Relaxed structures: GaAs0.6875Sb0.3125/In0.0625Al0.875Ga0.0625As on In0.0625Al0.9375As(001)

Each layer is strained to the substrate's lattice, and an alloy is one quasirandom cell.

Bulk GaAs0.6875Sb0.3125, strained in its (001) plane (11 As, 16 Ga and 5 Sb atoms), relaxed in r2SCAN+rVV10:
32
Lattice="8.0497 0 0 0 8.0497 0 0 0 11.7698" pbc="T T T"
Ga 0.111 0.091 0.745
Ga 0.002 3.945 0.812
Ga 3.899 8.046 0.846
Ga 4.031 4.02 0.911
As 1.98 0.017 2.295
Sb 6.053 0.006 2.263
As 1.994 4.01 2.283
As 6.061 4.002 2.296
Ga 2.007 2.006 3.709
Ga 1.993 6.044 3.686
Ga 6.037 2.081 3.796
Ga 6.054 5.953 3.778
As 3.994 2.011 5.145
As 3.995 6.035 5.145
As 0.026 2.011 5.151
As 0.029 6.037 5.153
Ga 0.09 4.023 6.522
Ga 3.927 4.01 6.536
Ga 0.005 0.001 6.578
Ga 4.019 0.015 6.589
As 2 0.015 8.013
As 6.052 0.033 8.012
As 1.996 4.001 8.003
Sb 6.045 4.015 8.032
Ga 2.011 6.018 9.369
Ga 1.946 2.025 9.461
Ga 6.033 6.151 9.481
Ga 6.135 1.926 9.573
As 0.05 2.02 11.03
Sb 4.004 2.014 11.044
Sb 0.034 6.037 11.024
Sb 3.985 6.029 11.037

Bulk In0.0625Al0.875Ga0.0625As, strained in its (001) plane (14 Al, 16 As, 1 Ga and 1 In atoms), relaxed in r2SCAN+rVV10:
32
Lattice="8.0497 0 0 0 8.0497 0 0 0 11.3774" pbc="T T T"
Al 0 4.026 0.709
Al 4.026 4.027 0.712
Al -0.001 8.048 0.711
Al 4.026 8.048 0.714
As 2.013 0.002 2.13
As 6.037 0.001 2.132
As 2.023 4.02 2.108
As 6.027 4.024 2.11
Al 2.03 2.024 3.535
Al 6.021 2.026 3.532
Ga 2.028 6.023 3.53
Al 6.02 6.024 3.528
As 0 2.11 4.892
As 8.047 5.943 4.894
As 4.025 2.011 4.978
As 4.027 6.037 4.978
In 0.001 0.001 6.4
Al 4.023 0 6.4
Al 0.003 4.025 6.398
Al 4.023 4.024 6.399
As 2.013 4.025 7.822
As 6.038 4.026 7.82
As 2.109 0 7.909
As 5.939 0 7.908
Al 2.026 2.029 9.268
Al 6.024 2.03 9.268
Al 2.026 6.02 9.268
Al 6.024 6.021 9.267
As 0.001 2.013 10.668
As 4.024 2.024 10.691
As 0 6.037 10.667
As 4.025 6.026 10.689

A superlattice of the two layers (21 Al, 42 As, 26 Ga, 1 In and 6 Sb atoms), relaxed in r2SCAN:
96
Lattice="8.0497 0 0 0 8.0497 0 0 0 34.7287" pbc="T T T"
Ga 0.077 -0.001 0.719
Ga 3.94 8.048 0.707
Ga 0.004 4.029 0.818
Ga 4.021 4.027 0.81
As 2.017 4.029 2.241
As 2.015 8.047 2.195
Sb 6.029 8.041 2.235
As 6.033 4.027 2.253
Ga 2.014 1.995 3.633
Ga 2.022 6.056 3.649
Ga 6.034 2.09 3.745
Ga 6.028 5.952 3.763
As 0.033 2.009 5.097
As 3.99 2.01 5.105
As 0.035 6.041 5.105
As 3.991 6.04 5.149
Ga 0.006 0.003 6.543
Ga 0.095 4.023 6.482
Ga 3.925 4.001 6.52
Ga 4.019 0.026 6.578
As 1.995 0.019 8
As 6.057 0.035 7.999
As 1.992 3.999 7.989
Sb 6.053 4.012 8.014
Ga 2.011 6.018 9.361
Ga 1.943 2.026 9.458
Ga 6.036 6.15 9.476
Ga 6.139 1.924 9.571
As 0.052 2.018 11.036
Sb 0.038 6.039 11.03
Sb 3.985 6.034 11.042
Sb 4.002 2.009 11.05
Ga 0.119 0.093 12.532
Ga 0.002 3.942 12.593
Ga 3.891 8.047 12.643
Ga 4.033 4.02 12.689
Sb 6.06 0.012 14.049
As 1.973 0.018 14.115
As 1.993 4.006 14.069
As 6.065 3.997 14.082
Ga 2.006 2.024 15.532
Ga 1.981 6.023 15.5
Ga 6.042 2.08 15.6
Ga 6.07 5.954 15.558
As 4.011 6.025 16.922
As 0.017 2.028 16.996
As 4.006 2.022 16.972
As 0.016 6.015 16.989
Al 0.018 4.024 18.419
Al 4.006 4.037 18.359
Al 0 8.045 18.388
Al 4.024 8.036 18.361
As 2.039 4.023 19.809
As 6.011 4.027 19.776
As 2.02 8.046 19.804
As 6.028 8.045 19.8
Al 2.037 2.018 21.224
Al 6.012 2.026 21.208
Ga 2.033 6.028 21.23
Al 6.015 6.022 21.211
As 8.046 2.108 22.576
As 8.042 5.944 22.588
As 4.027 2.008 22.677
As 4.031 6.039 22.681
Al 4.023 0 24.109
In 8.047 0.003 24.104
Al 0.001 4.022 24.096
Al 4.023 4.023 24.103
As 2.011 4.024 25.532
As 6.038 4.025 25.53
As 2.108 0.001 25.623
As 5.937 0.001 25.622
Al 2.027 2.031 26.991
Al 6.019 2.03 26.987
Al 2.027 6.018 26.989
Al 6.02 6.02 26.985
As 4.025 2.029 28.427
As 8.046 2.011 28.388
As 4.027 6.021 28.424
As 8.046 6.038 28.387
Al 4.033 4.027 29.846
Al 8.039 4.025 29.805
Al 4.024 8.048 29.829
Al 8.048 8.049 29.818
As 2.008 0.001 31.246
As 2 4.018 31.212
As 6.04 0.001 31.251
As 6.047 4.024 31.254
Al 2.008 2.033 32.649
Ga 2.006 6.01 32.645
Al 6.039 2.014 32.675
Al 6.041 6.036 32.668
As 0.013 2.036 34.08
As 4.009 2.038 34.068
As 0.011 6.017 34.078
As 4.011 6.013 34.066
